Relaxed surfaces of Ta6S (P-1)

Miller indices refer to the conventional cell with roughly a = 5.2 Å, b = 7.5 Å, c = 7.5 Å, alpha = 113.8°, beta = 98.4°, gamma = 109.2°. A slab's termination, or an adsorbate's site, needn't be the most stable one. Unless it was free, the lattice is the bulk crystal's, which may come from another functional.

A (001) slab (4 S and 24 Ta atoms), relaxed in r2SCAN:
28
Lattice="5.2464 0 0 -2.4613 7.1345 0 0 0 26.8606" pbc="T T F"
S 1.781 7.094 7.319
Ta 0.391 3.503 7.751
Ta 2.986 1.955 8.204
Ta 3.026 5.077 8.19
Ta 0.38 1.004 9.189
Ta 0.389 6.036 9.192
Ta -0.93 3.537 10.224
Ta 1.71 3.49 10.207
Ta 2.982 6.068 10.997
Ta 2.995 0.979 11.082
Ta 0.481 5.114 12.104
Ta 0.313 1.937 12.191
Ta 3 3.64 12.853
S -0.868 7.019 12.853
S 0.686 3.544 14.007
Ta 2.065 6.923 14.008
Ta 1.967 1.492 14.67
Ta -0.662 5.449 14.757
Ta -0.715 2.45 15.778
Ta 2.083 4.496 15.864
Ta 0.749 7.026 16.637
Ta -1.891 7.074 16.654
Ta 1.9 2.425 17.672
Ta -0.571 4.527 17.669
Ta 4.54 1.474 18.657
Ta 2.039 5.486 18.67
Ta -0.572 7.06 19.109
S 3.284 3.47 19.541

A (001) slab with H added as an adsorbate (1 H, 4 S and 24 Ta atoms), relaxed in r2SCAN with the first 20 atoms held:
29
Lattice="5.2464 0 0 -2.4613 7.1345 0 0 0 26.8606" pbc="T T F"
S 1.781 7.094 6.069
Ta 0.391 3.503 6.501
Ta 3.026 5.077 6.94
Ta 2.986 1.955 6.954
Ta 0.38 1.004 7.939
Ta 0.389 6.036 7.942
Ta -0.93 3.537 8.974
Ta 1.71 3.49 8.957
Ta 2.982 6.068 9.747
Ta 2.995 0.979 9.832
Ta 0.313 1.937 10.941
Ta 0.481 5.114 10.854
Ta 3 3.64 11.603
S -0.868 7.019 11.603
S 0.686 3.544 12.757
Ta 2.065 6.923 12.758
Ta 1.967 1.492 13.42
Ta -0.662 5.449 13.507
Ta -0.715 2.45 14.528
Ta 2.083 4.496 14.614
Ta 0.75 7.026 15.367
Ta -1.888 7.073 15.419
Ta 1.899 2.44 16.428
Ta -0.566 4.522 16.425
Ta 4.528 1.477 17.411
Ta 2.015 5.499 17.431
Ta -0.507 7.064 17.855
S 3.272 3.496 18.295
H 1.359 7.059 18.639

A (001) slab (4 S and 24 Ta atoms), relaxed in RPBE:
28
Lattice="5.3173 0 0 -2.5037 7.1791 0 0 0 26.9618" pbc="T T F"
S 1.822 7.134 7.308
Ta 0.415 3.521 7.759
Ta 3.046 1.958 8.221
Ta 3.089 5.11 8.206
Ta 0.407 1.006 9.2
Ta 0.413 6.074 9.205
Ta 1.754 3.508 10.225
Ta -0.921 3.554 10.245
Ta 3.039 6.099 11.022
Ta 3.06 0.986 11.119
Ta 0.507 5.145 12.137
Ta 0.346 1.948 12.231
Ta 3.064 3.667 12.889
S -0.87 7.05 12.898
S 0.753 3.568 14.064
Ta 2.137 6.951 14.073
Ta 2.041 1.491 14.731
Ta -0.623 5.473 14.825
Ta -0.673 2.453 15.843
Ta 2.161 4.519 15.94
Ta -1.871 7.11 16.737
Ta 0.805 7.064 16.717
Ta 1.98 2.433 17.762
Ta -0.53 4.544 17.757
Ta 4.659 1.481 18.741
Ta 2.111 5.508 18.756
Ta -0.532 7.097 19.203
S 3.379 3.484 19.654

A (001) slab with H added as an adsorbate (1 H, 8 S and 48 Ta atoms), relaxed in RPBE with the first 28 atoms held:
57
Lattice="2.8136 7.1791 0 -7.8209 7.1791 0 0 0 26.9618" pbc="T T F"
S -3.495 7.134 6.058
S 1.822 7.134 6.058
Ta 0.415 3.521 6.509
Ta -2.089 10.7 6.509
Ta -2.228 5.11 6.956
Ta -4.775 9.137 6.971
Ta 0.542 9.137 6.971
Ta -4.732 12.289 6.956
Ta -4.904 6.074 7.955
Ta 0.413 6.074 7.955
Ta -7.414 8.185 7.95
Ta -2.097 8.185 7.95
Ta -3.563 3.508 8.975
Ta -0.921 3.554 8.995
Ta -6.066 10.687 8.975
Ta -3.425 10.733 8.995
Ta -2.278 6.099 9.772
Ta -4.782 13.278 9.772
Ta -4.761 8.165 9.869
Ta 0.557 8.165 9.869
Ta -4.811 5.145 10.887
Ta 0.507 5.145 10.887
Ta 0.346 1.948 10.981
Ta -2.158 9.127 10.981
Ta -2.253 3.667 11.639
S -6.187 7.05 11.648
S -0.87 7.05 11.648
Ta -4.757 10.846 11.639
S 0.751 3.568 12.813
Ta -3.175 6.955 12.829
Ta 2.137 6.955 12.821
S -1.753 10.746 12.816
Ta -5.78 8.669 13.48
Ta -0.461 8.674 13.481
Ta -5.942 5.473 13.574
Ta -0.624 5.478 13.577
Ta -0.675 2.455 14.595
Ta -3.171 9.627 14.603
Ta -3.153 4.526 14.686
Ta -5.662 11.693 14.688
Ta -7.188 7.107 15.492
Ta -4.51 7.062 15.45
Ta -1.863 7.11 15.514
Ta 0.81 7.068 15.454
Ta -0.521 4.551 16.506
Ta -5.85 9.606 16.511
Ta -0.506 9.63 16.518
Ta -3.027 11.713 16.52
Ta -0.678 1.477 17.515
Ta -3.234 5.523 17.521
Ta 2.104 5.519 17.51
Ta -3.165 8.655 17.493
Ta -5.833 7.087 17.947
Ta -0.415 7.106 17.96
S -1.926 3.515 18.409
S -4.461 10.67 18.401
H -3.93 7.086 18.733

A (001) slab with H added as an adsorbate (1 H, 8 S and 48 Ta atoms), relaxed in RPBE with the first 28 atoms held:
57
Lattice="2.8136 7.1791 0 -7.8209 7.1791 0 0 0 26.9618" pbc="T T F"
S -3.495 7.134 6.058
S 1.822 7.134 6.058
Ta 0.415 3.521 6.509
Ta -2.089 10.7 6.509
Ta -2.228 5.11 6.956
Ta -4.775 9.137 6.971
Ta 0.542 9.137 6.971
Ta -4.732 12.289 6.956
Ta -4.904 6.074 7.955
Ta 0.413 6.074 7.955
Ta -7.414 8.185 7.95
Ta -2.097 8.185 7.95
Ta -3.563 3.508 8.975
Ta -0.921 3.554 8.995
Ta -6.066 10.687 8.975
Ta -3.425 10.733 8.995
Ta -2.278 6.099 9.772
Ta -4.782 13.278 9.772
Ta -4.761 8.165 9.869
Ta 0.557 8.165 9.869
Ta -4.811 5.145 10.887
Ta 0.507 5.145 10.887
Ta 0.346 1.948 10.981
Ta -2.158 9.127 10.981
Ta -2.253 3.667 11.639
S -6.187 7.05 11.648
S -0.87 7.05 11.648
Ta -4.757 10.846 11.639
S 0.762 3.573 12.815
Ta 2.142 6.948 12.823
Ta -3.179 6.95 12.82
S -1.753 10.746 12.811
Ta -5.773 8.671 13.478
Ta -0.459 8.672 13.478
Ta -5.939 5.472 13.575
Ta -0.618 5.474 13.584
Ta -0.661 2.447 14.581
Ta -3.18 9.633 14.583
Ta -3.146 4.511 14.682
Ta -5.656 11.708 14.698
Ta -7.177 7.114 15.485
Ta -4.506 7.058 15.466
Ta -1.874 7.113 15.484
Ta 0.806 7.074 15.468
Ta -0.549 4.556 16.525
Ta -5.819 9.61 16.495
Ta -0.547 9.614 16.513
Ta -3.016 11.719 16.513
Ta -0.634 1.471 17.483
Ta -3.206 5.512 17.514
Ta 2.143 5.542 17.505
Ta -3.159 8.668 17.492
Ta -0.568 7.091 17.941
Ta -5.849 7.096 17.962
H 0.332 5.273 18.307
S -1.962 3.43 18.392
S -4.44 10.656 18.4
